Relaxed crystal structures

Cu2BeSnSe4 (I-42m), relaxed in r2SCAN:
{"group": "I-42m", "cell": {"a": 5.524, "c": 11.277}, "sites": [["Cu", "4d", 0, 0.5, 0.25], ["Be", "2a", 0, 0, 0], ["Sn", "2b", 0, 0, 0.5], ["Se", "8i", 0.2242, 0.2242, 0.1277]]}
